Relaxed crystal structures

CuSbS3 (P21/c), relaxed in HSE06:
{"group": "P2_1/c", "cell": {"a": 10.332, "b": 7.318, "c": 6.766, "beta": 95.41}, "sites": [["Cu", "4e", 0.0539, 0.1064, 0.8161], ["Sb", "4e", 0.3581, 0.825, 0.0858], ["S", "4e", 0.2186, 0.8726, 0.7809], ["S", "4e", 0.2962, 0.1026, 0.2476], ["S", "4e", 0.0978, 0.1279, 0.1614]]}

Ag2CuSbS4 (Pmn21), relaxed in HSE06:
{"group": "Pmn2_1", "cell": {"a": 7.707, "b": 7.146, "c": 6.617}, "sites": [["Ag", "4b", 0.2437, 0.3293, 0.5], ["Cu", "2a", 0, 0.1517, -0.0197], ["Sb", "2a", 0, 0.8365, 0.488], ["S", "2a", 0, 0.1342, 0.3349], ["S", "2a", 0, 0.8532, 0.8443], ["S", "4b", 0.2462, 0.327, 0.8848]]}
